Relaxed structures from a DFT study of these cases:
- dichlorobis(cyclopentadienyl)hafnium adsorbed on a full inhibitor layer of butanethiol (bound by BuSH + OH* → C4H9S* + H2O; 3.3 per nm²) on amorphous HfO2 with 6.7 OH per nm²
- the reaction [C4H9S]* + HfCp2Cl2 → Cl* + [C4H9S]Hf(C5H5)2Cl (HfCp2Cl2 = dichlorobis(cyclopentadienyl)hafnium) at a full inhibitor layer of butanethiol (bound by BuSH + OH* → C4H9S* + H2O; 3.3 per nm²) on amorphous HfO2 with 6.7 OH per nm²
- the reaction O-H* + HfCp2Cl2 → O-Hf(C5H5)2Cl* + HCl (HfCp2Cl2 = dichlorobis(cyclopentadienyl)hafnium) at a full inhibitor layer of butanethiol (bound by BuSH + OH* → C4H9S* + H2O; 3.3 per nm²) on amorphous HfO2 with 6.7 OH per nm²
- the reaction O-H* + HfCp2Cl2 → O-Hf(C5H5)Cl2* + CpH (HfCp2Cl2 = dichlorobis(cyclopentadienyl)hafnium) at a full inhibitor layer of butanethiol (bound by BuSH + OH* → C4H9S* + H2O; 3.3 per nm²) on amorphous HfO2 with 6.7 OH per nm²
- dichlorobis(cyclopentadienyl)hafnium adsorbed on a full inhibitor layer of butanethiol (bound by BuSH + OH* → C4H9S* + H2O; 3.3 per nm²), less one molecule per cell, on amorphous HfO2 with 6.7 OH per nm²
- the reaction O-H* + HfCp2Cl2 → O-Hf(C5H5)2Cl* + HCl (HfCp2Cl2 = dichlorobis(cyclopentadienyl)hafnium) at a full inhibitor layer of butanethiol (bound by BuSH + OH* → C4H9S* + H2O; 3.3 per nm²), less one molecule per cell, on amorphous HfO2 with 6.7 OH per nm²
- the reaction [C4H9S]* + HfCp2Cl2 → Cl* + [C4H9S]Hf(C5H5)2Cl (HfCp2Cl2 = dichlorobis(cyclopentadienyl)hafnium) at a full inhibitor layer of butanethiol (bound by BuSH + OH* → C4H9S* + H2O; 3.3 per nm²), less one molecule per cell, on amorphous HfO2 with 6.7 OH per nm²
- the reaction O-H* + HfCp2Cl2 → O-Hf(C5H5)Cl2* + CpH (HfCp2Cl2 = dichlorobis(cyclopentadienyl)hafnium) at a full inhibitor layer of butanethiol (bound by BuSH + OH* → C4H9S* + H2O; 3.3 per nm²), less one molecule per cell, on amorphous HfO2 with 6.7 OH per nm²

They can include metastable forms and reference structures, such as a clean host or a free molecule. Learned potentials proposed many of the starting structures, and made any amorphous part.

A slab (C26Cl2H56Hf29O59S4), relaxed in r2SCAN+rVV10 with the first 49 atoms held:
176
Lattice="11.0452 0 0 -0.3012 10.8186 0 0 0 35" pbc="T T F"
H 3.936 6.808 6
O 4.147 7.473 6.655
H 0.503 1.544 7.021
H 2.618 3.776 7.005
O 1.034 0.885 7.479
O 1.971 3.436 7.627
H 6.892 8.544 7.691
O 1.544 9.102 7.869
O 9.528 8.735 8.066
Hf 3.057 7.979 8.209
H 4.377 10.627 8.22
O 2.018 6.307 8.3
O 4.565 9.685 8.311
O 6.901 8.257 8.61
Hf -0.088 9.996 8.559
O 10.165 4.413 8.75
Hf 2.333 1.742 8.914
O 4.261 1.958 8.916
Hf 1.026 4.792 8.981
H 6.879 6.044 8.958
O 9.872 0.572 9.287
O 6.962 5.309 9.578
O 7.571 2.533 9.751
Hf 8.725 8.243 9.782
O 1.72 0.124 9.932
Hf 5.617 9.168 10.042
O 1.548 3.061 10.13
Hf 8.717 4.309 10.109
O 3.958 7.954 10.117
Hf 5.618 2.347 10.356
O 9.403 6.454 10.389
O 10.53 9.066 10.431
O 5.564 0.263 10.567
Hf 8.797 1.012 10.78
O 7.66 9.826 10.836
O 0.983 5.385 10.872
O 5.046 4.194 10.951
O 6.887 7.56 10.973
O 9.74 2.813 11.216
Hf 6.206 5.764 11.69
O 1.466 8.172 11.661
Hf 0.733 10.249 11.7
Hf -0.152 6.857 11.828
Hf 0.517 3.438 11.92
O 7.726 4.499 11.956
O 4.279 2.079 12.061
O 6.846 1.814 12.203
Hf 3.387 7.977 12.179
O 5.192 9.052 12.168
O 9.964 0.188 12.263
O 1.004 1.497 12.355
O 4.178 6.15 12.36
O 10.275 5.032 12.604
O 2.803 10.182 12.59
Hf 5.136 0.318 12.679
Hf 7.378 8.718 12.736
Hf 4.023 3.961 12.802
O 9.395 8.118 12.798
O 2.04 4.131 13.185
O 6.818 6.873 13.396
O 6.662 10.451 13.545
Hf 7.379 3.184 13.599
O 5.775 4.392 13.613
O 0.424 9.893 13.711
O 0.397 6.843 13.903
Hf 10.774 1.07 13.992
O -0.028 3.14 14.245
O 8.836 1.795 14.289
O 3.039 8.061 14.267
O 3.79 2.772 14.536
O 4.424 0.161 14.636
Hf 10.274 5.123 14.584
Hf 10.131 8.612 14.743
Hf 2.232 10.081 14.735
O 8.273 4.74 14.824
O 7.892 8.705 14.918
O 6.46 1.929 15.047
O 1.575 1.16 15.051
Hf 1.928 3.309 15.142
Hf 7.876 0.258 15.164
H 4.865 7.496 15.154
Hf 7.497 6.664 15.266
O 3.294 5.206 15.43
Hf 1.88 6.822 15.41
O 9.573 10.535 15.353
O 9.515 6.83 15.591
O 0.818 5.024 15.84
O 5.456 7.073 15.805
O 0.908 8.588 15.828
Hf 4.625 1.704 15.996
H 6.309 3.592 16.749
O 5.347 3.608 16.819
O 2.863 2.669 16.941
H 10.509 3.02 16.938
Hf 4.518 5.538 16.921
O 3.004 7.055 17.177
S 3.109 10.383 17.2
H 8.103 3.939 17.253
H 1.1 0.161 17.351
S 6.75 0.511 17.437
H 3.098 7.938 17.572
H 2.953 3.266 17.716
H 9.932 5.523 17.74
S 7.029 6.04 17.749
H 5.662 9.079 17.717
H 9.366 2.109 17.927
C 10.318 2.645 17.949
C 8.051 4.575 18.142
C 1.552 10.733 18.101
H 0.05 1.917 18.184
C 6.273 9.738 18.335
H 1.127 8.643 18.378
H 7.271 9.301 18.42
C 9.453 4.981 18.562
H 10.046 9.84 18.565
H 2.028 0.806 18.704
H 7.543 4.02 18.933
C 10.312 3.784 18.962
C 1.09 9.569 18.96
H 0.289 4.144 19.12
H 5.169 3.081 19.176
S 3.558 4.895 19.173
H 9.385 5.685 19.397
C 10.702 9.781 19.443
H 4.701 10.479 19.585
H 4.753 7.961 19.691
C 5.639 9.924 19.702
H 1.761 9.445 19.818
H 9.956 3.394 19.922
H 10.308 7.697 19.88
C 4.673 3.661 19.957
H 10.625 10.747 19.952
H 6.293 10.533 20.336
H 1.551 2.735 20.441
H 6.237 5.082 20.37
C 5.354 8.581 20.368
C 10.235 8.67 20.373
H 4.033 2.979 20.523
H 6.294 8.036 20.513
H 7.156 2.721 20.591
H 9.197 8.813 20.682
C 5.697 4.284 20.893
C 1.389 1.983 21.2
H -0.195 8.631 21.275
H 3.387 1.024 21.402
C 6.675 3.242 21.43
H 3.649 9.21 21.543
C 2.349 1.074 21.693
H 10.274 2.237 21.735
H -0.028 4.562 21.715
H 5.182 4.763 21.734
H 2.587 5.11 21.719
C 4.621 8.732 21.693
H 8.345 4.586 21.792
C 0.167 1.729 21.888
H 6.117 2.481 21.983
H 4.443 7.762 22.161
C 7.733 3.859 22.335
H 5.189 9.347 22.396
C 0.585 4.686 22.594
C 1.971 4.973 22.598
C 1.741 0.28 22.691
C 0.389 0.672 22.794
H 8.394 3.098 22.755
H 7.267 4.383 23.174
H 1.933 10.353 23.296
H 10.711 0.271 23.486
Hf 1.734 2.68 23.552
Cl 4.105 2.468 23.886
C 0.157 4.565 23.934
C 2.384 5.082 23.95
H 10.205 4.319 24.268
H 3.389 5.275 24.288
C 1.274 4.826 24.772
Cl 0.996 1.803 25.648
H 1.274 4.785 25.849

A slab (C26Cl2H56Hf29O59S4), relaxed in r2SCAN+rVV10 with the first 49 atoms held:
176
Lattice="11.0452 0 0 -0.3012 10.8186 0 0 0 35" pbc="T T F"
H 3.936 6.808 6
O 4.147 7.473 6.655
H 0.503 1.544 7.021
H 2.618 3.776 7.005
O 1.034 0.885 7.479
O 1.971 3.436 7.627
H 6.892 8.544 7.691
O 1.544 9.102 7.869
O 9.528 8.735 8.066
Hf 3.057 7.979 8.209
H 4.377 10.627 8.22
O 2.018 6.307 8.3
O 4.565 9.685 8.311
O 6.901 8.257 8.61
Hf -0.088 9.996 8.559
O 10.165 4.413 8.75
Hf 2.333 1.742 8.914
O 4.261 1.958 8.916
Hf 1.026 4.792 8.981
H 6.879 6.044 8.958
O 9.872 0.572 9.287
O 6.962 5.309 9.578
O 7.571 2.533 9.751
Hf 8.725 8.243 9.782
O 1.72 0.124 9.932
Hf 5.617 9.168 10.042
O 1.548 3.061 10.13
Hf 8.717 4.309 10.109
O 3.958 7.954 10.117
Hf 5.618 2.347 10.356
O 9.403 6.454 10.389
O 10.53 9.066 10.431
O 5.564 0.263 10.567
Hf 8.797 1.012 10.78
O 7.66 9.826 10.836
O 0.983 5.385 10.872
O 5.046 4.194 10.951
O 6.887 7.56 10.973
O 9.74 2.813 11.216
Hf 6.206 5.764 11.69
O 1.466 8.172 11.661
Hf 0.733 10.249 11.7
Hf -0.152 6.857 11.828
Hf 0.517 3.438 11.92
O 7.726 4.499 11.956
O 4.279 2.079 12.061
O 6.846 1.814 12.203
Hf 3.387 7.977 12.179
O 5.192 9.052 12.168
O 9.969 0.189 12.261
O 1.006 1.5 12.359
O 4.182 6.154 12.365
O 10.281 5.031 12.615
O 2.804 10.184 12.595
Hf 5.134 0.317 12.682
Hf 7.379 8.716 12.737
Hf 4.023 3.962 12.8
O 9.399 8.122 12.796
O 2.038 4.129 13.184
O 6.839 6.868 13.396
O 6.661 10.449 13.544
Hf 7.382 3.187 13.592
O 5.776 4.393 13.604
O 0.427 9.896 13.712
O 0.39 6.847 13.91
Hf 10.779 1.07 13.993
O 8.84 1.794 14.28
O -0.028 3.139 14.262
O 3.036 8.06 14.264
O 3.795 2.78 14.533
O 4.422 0.171 14.644
Hf 10.272 5.123 14.598
Hf 10.129 8.609 14.741
Hf 2.231 10.088 14.743
O 8.263 4.748 14.819
O 7.897 8.703 14.915
O 6.462 1.933 15.03
H 4.856 7.408 15.043
O 1.577 1.158 15.06
Hf 1.93 3.317 15.141
Hf 7.884 0.258 15.157
Hf 7.496 6.657 15.277
O 3.284 5.219 15.414
Hf 1.876 6.826 15.411
O 9.576 10.535 15.354
O 9.514 6.831 15.608
O 5.436 7.033 15.731
O 0.818 5.025 15.847
O 0.911 8.601 15.824
Hf 4.645 1.721 15.993
H 6.351 3.647 16.708
O 5.391 3.649 16.811
O 2.892 2.673 16.926
Hf 4.499 5.552 16.918
H 8.71 3.942 17.171
O 2.999 7.076 17.183
S 3.145 10.398 17.223
S 6.786 0.581 17.422
H 1.246 0.463 17.48
H 10.761 2.339 17.477
H 3.113 7.974 17.54
H 2.937 3.279 17.698
S 6.894 6.263 17.815
H 9.702 5.163 17.962
H 5.624 9.228 17.979
C 8.967 4.371 18.148
H 0.926 8.803 18.129
C 1.942 0.001 18.18
H 0.565 3.625 18.359
H 7.321 9.399 18.449
C 10.902 2.799 18.464
C 6.347 9.893 18.454
H 10.062 10.367 18.564
C 7.73 4.961 18.792
H 2.232 0.763 18.907
C 1.006 9.614 18.856
C 9.58 3.289 19.028
H 6.991 4.182 18.992
H 0.311 2.047 19.108
H 8.874 2.455 19.119
H 5.113 3.077 19.138
S 3.464 4.86 19.117
H 9.821 7.941 19.135
C 10.652 9.933 19.38
H 7.986 5.423 19.749
H 1.647 9.259 19.674
H 5.285 0.01 19.814
C 4.403 3.47 19.869
C 9.945 8.696 19.918
C 5.918 10.256 19.862
H 9.736 3.686 20.036
H 3.687 2.67 20.085
H 10.706 10.7 20.161
H 6.967 0.105 20.306
H 4.939 8.396 20.337
H 8.955 8.935 20.314
H 0.916 6.018 20.551
H 10.521 8.238 20.726
H 6.637 8.433 20.755
C 5.723 9.037 20.757
H 5.717 4.782 20.948
H 6.736 2.496 20.977
H 1.745 3.548 21.072
C 5.108 3.892 21.146
C 0.484 5.358 21.289
H 3.307 6.463 21.348
C 0.922 4.046 21.56
C 5.981 2.783 21.72
H 5.369 1.892 21.897
H 4.36 4.182 21.89
H 1.287 8.11 22.034
C 10.46 5.653 22.173
H 9.92 6.585 22.238
C 5.365 9.442 22.181
H 4.416 9.984 22.208
C 3.055 6.784 22.35
C 0.095 3.509 22.583
H 6.131 10.098 22.602
C 1.987 7.649 22.714
H 5.265 8.576 22.835
H 7.257 4.109 22.855
H 0.201 2.536 23.035
C 6.658 3.209 23.015
C 10.21 4.495 22.953
H 7.32 2.432 23.4
C 3.729 6.421 23.537
Hf 1.438 5.391 23.604
H 4.575 5.756 23.604
H 9.48 4.412 23.74
H 5.915 3.428 23.785
C 1.997 7.795 24.115
Cl 2.81 3.517 24.223
C 3.068 7.024 24.628
H 1.289 8.358 24.702
Cl 0.226 5.655 25.646
H 3.312 6.895 25.671

A slab (C26Cl2H56Hf29O59S4), relaxed in r2SCAN+rVV10 with the first 49 atoms held:
176
Lattice="11.0452 0 0 -0.3012 10.8186 0 0 0 35" pbc="T T F"
H 3.936 6.808 6
O 4.147 7.473 6.655
H 0.503 1.544 7.021
H 2.618 3.776 7.005
O 1.034 0.885 7.479
O 1.971 3.436 7.627
H 6.892 8.544 7.691
O 1.544 9.102 7.869
O 9.528 8.735 8.066
Hf 3.057 7.979 8.209
H 4.377 10.627 8.22
O 2.018 6.307 8.3
O 4.565 9.685 8.311
O 6.901 8.257 8.61
Hf -0.088 9.996 8.559
O 10.165 4.413 8.75
Hf 2.333 1.742 8.914
O 4.261 1.958 8.916
Hf 1.026 4.792 8.981
H 6.879 6.044 8.958
O 9.872 0.572 9.287
O 6.962 5.309 9.578
O 7.571 2.533 9.751
Hf 8.725 8.243 9.782
O 1.72 0.124 9.932
Hf 5.617 9.168 10.042
O 1.548 3.061 10.13
Hf 8.717 4.309 10.109
O 3.958 7.954 10.117
Hf 5.618 2.347 10.356
O 9.403 6.454 10.389
O 10.53 9.066 10.431
O 5.564 0.263 10.567
Hf 8.797 1.012 10.78
O 7.66 9.826 10.836
O 0.983 5.385 10.872
O 5.046 4.194 10.951
O 6.887 7.56 10.973
O 9.74 2.813 11.216
Hf 6.206 5.764 11.69
O 1.466 8.172 11.661
Hf 0.733 10.249 11.7
Hf -0.152 6.857 11.828
Hf 0.517 3.438 11.92
O 7.726 4.499 11.956
O 4.279 2.079 12.061
O 6.846 1.814 12.203
Hf 3.387 7.977 12.179
O 5.192 9.052 12.168
O 9.964 0.187 12.262
O 1.005 1.495 12.353
O 4.179 6.151 12.357
O 10.275 5.034 12.604
O 2.801 10.183 12.589
Hf 5.135 0.317 12.678
Hf 7.379 8.715 12.738
Hf 4.024 3.963 12.801
O 9.396 8.119 12.8
O 2.042 4.134 13.18
O 6.822 6.871 13.401
O 6.662 10.45 13.544
Hf 7.38 3.185 13.599
O 5.775 4.393 13.615
O 0.422 9.891 13.711
O 0.396 6.846 13.905
Hf 10.772 1.07 13.988
O -0.026 3.141 14.232
O 8.837 1.796 14.283
O 3.037 8.063 14.267
O 3.788 2.77 14.53
O 4.42 0.161 14.635
Hf 10.277 5.124 14.584
Hf 10.131 8.613 14.748
Hf 2.227 10.084 14.736
O 8.276 4.739 14.823
O 7.895 8.704 14.921
O 1.573 1.158 15.049
O 6.462 1.934 15.05
Hf 1.927 3.306 15.135
Hf 7.877 0.258 15.16
H 4.884 7.519 15.173
Hf 7.503 6.66 15.272
O 3.298 5.213 15.423
Hf 1.879 6.826 15.411
O 9.574 10.537 15.352
O 9.518 6.828 15.597
O 0.822 5.021 15.839
O 5.469 7.085 15.821
O 0.908 8.593 15.835
Hf 4.622 1.703 15.994
H 10.34 3 16.729
H 6.292 3.587 16.733
O 5.332 3.603 16.822
O 2.853 2.66 16.933
Hf 4.517 5.544 16.914
H 8.03 3.859 17.249
O 3.012 7.07 17.169
S 3.117 10.386 17.2
S 6.732 0.482 17.416
H 3.112 7.964 17.542
H 0.776 10.784 17.472
H 9.254 1.991 17.681
C 10.208 2.522 17.705
H 2.94 3.272 17.697
H 5.557 9.088 17.729
H 10.994 1.774 17.815
H 9.918 5.39 17.758
S 7.043 5.996 17.761
C 8.01 4.488 18.143
C 1.607 10.723 18.175
H 7.236 9.215 18.275
C 6.26 9.702 18.295
H 9.78 10.185 18.276
H 2.038 0.887 18.632
C 9.437 4.811 18.553
C 10.259 3.55 18.83
H 1.322 8.67 18.755
H 7.482 3.947 18.932
H 9.859 8.522 18.867
H 0.253 3.852 18.998
S 3.488 4.896 19.126
H 5.13 3.109 19.181
C 9.857 9.572 19.178
C 1.363 9.657 19.23
H 9.422 5.458 19.437
C 5.779 9.905 19.718
H 4.836 10.464 19.699
H 9.915 3.075 19.755
H 8.953 9.743 19.767
C 4.58 3.666 19.943
H 4.843 7.974 19.897
H 2.208 9.638 19.927
C 0.06 9.893 19.993
H 0.325 0.116 20.337
H 6.5 10.525 20.263
H 6.142 5.064 20.391
H 0.689 5.779 20.398
H 6.51 8.006 20.424
C 5.577 8.581 20.445
H 3.93 2.955 20.461
H 6.945 2.693 20.887
H 1.755 3.657 20.894
C 5.532 4.326 20.926
H 0.066 9.275 20.894
H 2.893 7.024 21.192
C 0.759 6.434 21.252
C 6.435 3.319 21.63
H 4.962 4.889 21.671
C 1.926 7.107 21.666
C 1.459 3.474 21.917
H 10.294 3.799 21.873
H 8.098 4.665 21.919
C 5.118 8.783 21.882
H 4.183 9.35 21.912
H 9.748 6.393 22.136
H 5.825 2.634 22.23
C 10.767 6.753 22.168
C 0.136 3.553 22.434
H 4.949 7.834 22.395
C 7.459 4.01 22.519
H 5.861 9.344 22.453
C 1.608 7.867 22.822
H 3.386 3.021 22.928
C 2.314 3.125 22.984
H 8.099 3.293 23.037
C 0.248 7.661 23.118
H 6.968 4.631 23.272
H 2.3 8.461 23.398
Hf 1.399 5.432 23.45
C 0.189 3.262 23.812
Cl 3.715 5.724 24.026
H 10.758 8.074 23.958
C 1.538 3.013 24.158
H 10.402 3.278 24.497
H 1.91 2.812 25.15
Cl 0.474 5.823 25.618

A slab (C16H46Hf28O59S4), relaxed in r2SCAN+rVV10 with the first 49 atoms held:
153
Lattice="11.0452 0 0 -0.3012 10.8186 0 0 0 30" pbc="T T F"
H 3.936 6.808 6
O 4.147 7.473 6.655
H 0.503 1.544 7.021
H 2.618 3.776 7.005
O 1.034 0.885 7.479
O 1.971 3.436 7.627
H 6.892 8.544 7.691
O 1.544 9.102 7.87
O 9.528 8.735 8.066
Hf 3.057 7.979 8.209
H 4.377 10.627 8.22
O 2.018 6.307 8.3
O 4.565 9.685 8.312
O 6.901 8.257 8.61
Hf -0.088 9.996 8.559
O 10.165 4.413 8.75
Hf 2.333 1.742 8.914
O 4.261 1.958 8.916
Hf 1.026 4.792 8.981
H 6.879 6.044 8.958
O 9.872 0.572 9.287
O 6.962 5.309 9.578
O 7.571 2.533 9.751
Hf 8.725 8.243 9.782
O 1.72 0.124 9.932
Hf 5.617 9.168 10.042
O 1.548 3.061 10.13
Hf 8.717 4.309 10.109
O 3.958 7.954 10.117
Hf 5.618 2.347 10.356
O 9.403 6.454 10.389
O 10.53 9.066 10.431
O 5.564 0.263 10.567
Hf 8.797 1.012 10.78
O 7.66 9.826 10.836
O 0.983 5.385 10.872
O 5.046 4.194 10.951
O 6.887 7.56 10.973
O 9.74 2.813 11.216
Hf 6.206 5.764 11.69
O 1.466 8.172 11.661
Hf 0.733 10.249 11.7
Hf -0.152 6.857 11.828
Hf 0.517 3.438 11.92
O 7.726 4.499 11.956
O 4.279 2.079 12.061
O 6.846 1.814 12.203
Hf 3.387 7.977 12.179
O 5.192 9.052 12.168
O 9.965 0.188 12.262
O 1.005 1.497 12.356
O 4.178 6.151 12.359
O 10.276 5.033 12.604
O 2.801 10.183 12.589
Hf 5.136 0.317 12.678
Hf 7.379 8.715 12.738
Hf 4.023 3.962 12.801
O 9.395 8.118 12.799
O 2.041 4.132 13.183
O 6.82 6.871 13.399
O 6.662 10.45 13.543
Hf 7.379 3.185 13.599
O 5.775 4.392 13.614
O 0.422 9.891 13.711
O 0.397 6.846 13.905
Hf 10.773 1.07 13.991
O -0.028 3.141 14.242
O 8.836 1.796 14.287
O 3.038 8.062 14.265
O 3.789 2.772 14.533
O 4.422 0.159 14.636
Hf 10.277 5.124 14.585
Hf 10.131 8.611 14.747
Hf 2.227 10.083 14.733
O 8.276 4.739 14.824
O 7.893 8.703 14.919
O 6.46 1.931 15.047
O 1.572 1.158 15.052
Hf 1.927 3.309 15.14
Hf 7.875 0.257 15.16
H 4.877 7.497 15.167
Hf 7.5 6.659 15.271
O 3.296 5.206 15.431
Hf 1.882 6.823 15.412
O 9.572 10.536 15.352
O 9.517 6.829 15.596
O 0.821 5.024 15.838
O 5.465 7.07 15.818
O 0.91 8.592 15.833
Hf 4.625 1.706 15.993
O 5.343 3.599 16.835
H 6.306 3.586 16.777
O 2.857 2.664 16.937
H 10.473 3.026 16.886
Hf 4.517 5.533 16.926
O 3.015 7.068 17.17
S 3.119 10.388 17.19
H 8.1 3.899 17.267
S 6.736 0.481 17.424
H 1.094 0.046 17.463
H 3.121 7.96 17.543
H 2.932 3.281 17.7
H 5.536 9.088 17.661
H 9.948 5.463 17.75
S 7.045 6.01 17.758
H 9.37 2.059 17.864
C 10.316 2.606 17.886
H 0.066 1.882 18.063
C 8.058 4.536 18.156
H 7.201 9.182 18.249
H 9.772 10.283 18.193
C 1.61 10.712 18.169
C 6.23 9.681 18.259
C 9.47 4.92 18.572
H 1.245 8.634 18.571
H 9.775 8.572 18.632
H 2.074 0.831 18.704
C 10.322 3.705 18.944
H 7.545 3.986 18.948
C 9.807 9.589 19.036
H 0.302 4.052 19.11
S 3.479 4.909 19.139
C 1.313 9.573 19.13
H 4.989 3.008 19.155
H 9.422 5.616 19.415
H 8.901 9.745 19.625
H 4.734 7.925 19.724
C 5.713 9.844 19.676
H 4.788 10.431 19.651
H 2.149 9.469 19.83
H 9.972 3.288 19.895
C 4.504 3.607 19.93
C 0.007 9.788 19.895
H 6.136 4.936 20.342
H 6.371 7.902 20.335
C 5.448 8.493 20.332
H 6.435 10.419 20.268
H 0.001 10.794 20.331
H 3.816 2.954 20.474
H 6.895 2.521 20.603
H -0.026 9.089 20.737
C 5.549 4.18 20.874
C 6.473 3.101 21.433
H 8.211 4.372 21.682
H 5.052 4.71 21.694
C 4.91 8.629 21.749
H 3.973 9.191 21.76
H 5.89 2.39 22.029
H 4.716 7.652 22.194
C 7.599 3.687 22.275
H 5.62 9.158 22.391
H 8.256 2.91 22.67
H 7.203 4.252 23.122

A slab (C16H46Hf28O59S4), relaxed in r2SCAN+rVV10 with the first 49 atoms held:
153
Lattice="11.0452 0 0 -0.3012 10.8186 0 0 0 30" pbc="T T F"
H 3.936 6.808 6
O 4.147 7.473 6.655
H 0.503 1.544 7.021
H 2.618 3.776 7.005
O 1.034 0.885 7.479
O 1.971 3.436 7.627
H 6.892 8.544 7.691
O 1.544 9.102 7.87
O 9.528 8.735 8.066
Hf 3.057 7.979 8.209
H 4.377 10.627 8.22
O 2.018 6.307 8.3
O 4.565 9.685 8.312
O 6.901 8.257 8.61
Hf -0.088 9.996 8.559
O 10.165 4.413 8.75
Hf 2.333 1.742 8.914
O 4.261 1.958 8.916
Hf 1.026 4.792 8.981
H 6.879 6.044 8.958
O 9.872 0.572 9.287
O 6.962 5.309 9.578
O 7.571 2.533 9.751
Hf 8.725 8.243 9.782
O 1.72 0.124 9.932
Hf 5.617 9.168 10.042
O 1.548 3.061 10.13
Hf 8.717 4.309 10.109
O 3.958 7.954 10.117
Hf 5.618 2.347 10.356
O 9.403 6.454 10.389
O 10.53 9.066 10.431
O 5.564 0.263 10.567
Hf 8.797 1.012 10.78
O 7.66 9.826 10.836
O 0.983 5.385 10.872
O 5.046 4.194 10.951
O 6.887 7.56 10.973
O 9.74 2.813 11.216
Hf 6.206 5.764 11.69
O 1.466 8.172 11.661
Hf 0.733 10.249 11.7
Hf -0.152 6.857 11.828
Hf 0.517 3.438 11.92
O 7.726 4.499 11.956
O 4.279 2.079 12.061
O 6.846 1.814 12.203
Hf 3.387 7.977 12.179
O 5.192 9.052 12.168
O 9.966 0.189 12.262
O 1.005 1.498 12.358
O 4.178 6.151 12.358
O 10.276 5.031 12.607
O 2.802 10.184 12.592
Hf 5.133 0.317 12.681
Hf 7.376 8.716 12.737
Hf 4.024 3.962 12.801
O 9.394 8.118 12.797
O 2.041 4.133 13.183
O 6.82 6.871 13.399
O 6.66 10.45 13.545
Hf 7.379 3.185 13.597
O 5.775 4.392 13.612
O 0.424 9.894 13.71
O 0.393 6.846 13.904
Hf 10.776 1.07 13.993
O 8.837 1.795 14.286
O -0.028 3.14 14.252
O 3.042 8.062 14.265
O 3.791 2.77 14.532
O 4.423 0.156 14.643
Hf 10.275 5.124 14.587
Hf 10.129 8.609 14.74
Hf 2.227 10.081 14.739
O 8.273 4.739 14.827
O 7.893 8.703 14.918
O 6.458 1.929 15.041
O 1.575 1.157 15.054
Hf 1.93 3.311 15.138
Hf 7.877 0.261 15.16
H 4.87 7.498 15.161
Hf 7.497 6.66 15.271
O 3.299 5.21 15.425
Hf 1.885 6.821 15.406
O 9.573 10.534 15.353
O 9.515 6.829 15.6
O 0.822 5.026 15.837
O 5.459 7.073 15.812
O 0.913 8.592 15.819
Hf 4.629 1.707 15.994
O 5.352 3.608 16.825
H 6.314 3.598 16.759
O 2.867 2.674 16.932
Hf 4.513 5.535 16.927
H 10.773 3.228 17.222
O 3.001 7.064 17.171
S 3.11 10.401 17.219
H 8.176 3.971 17.284
H 1.195 0.432 17.41
S 6.768 0.517 17.436
H 3.084 7.944 17.574
H 2.929 3.279 17.704
H 5.661 9.086 17.674
S 7.025 6.033 17.759
H 9.493 2.181 17.862
H 9.933 5.529 18.05
C 1.885 0.01 18.141
C 10.406 2.724 18.122
H 0.877 8.808 18.143
C 8.024 4.561 18.193
H 7.297 9.266 18.324
C 6.303 9.719 18.289
H 0.106 1.987 18.415
H 10.011 10.377 18.531
H 2.15 0.803 18.843
C 9.364 4.955 18.791
C 0.956 9.639 18.848
H 7.441 3.962 18.896
H 5.018 3.022 19.136
S 3.489 4.906 19.145
C 10.177 3.741 19.235
H 9.75 7.993 19.185
C 10.602 9.975 19.363
H 0.098 4.095 19.606
H 9.195 5.623 19.641
H 4.795 7.926 19.649
H 4.79 10.44 19.621
H 1.594 9.305 19.675
C 5.722 9.868 19.684
C 4.512 3.592 19.918
C 9.891 8.762 19.949
H 9.674 3.251 20.077
H 10.661 10.775 20.11
C 5.446 8.507 20.314
H 8.906 9.024 20.343
H 6.408 10.449 20.311
H 3.82 2.914 20.426
H 6.124 4.92 20.418
H 6.379 7.938 20.382
H 6.925 2.53 20.596
H 10.47 8.317 20.763
C 5.529 4.139 20.906
C 6.448 3.043 21.44
H 3.843 9.149 21.621
H 5.01 4.631 21.735
C 4.794 8.615 21.684
H 8.126 4.341 21.885
H 5.849 2.281 21.951
H 4.594 7.628 22.103
C 7.513 3.585 22.383
H 5.433 9.158 22.385
H 8.18 2.796 22.736
H 7.06 4.056 23.258
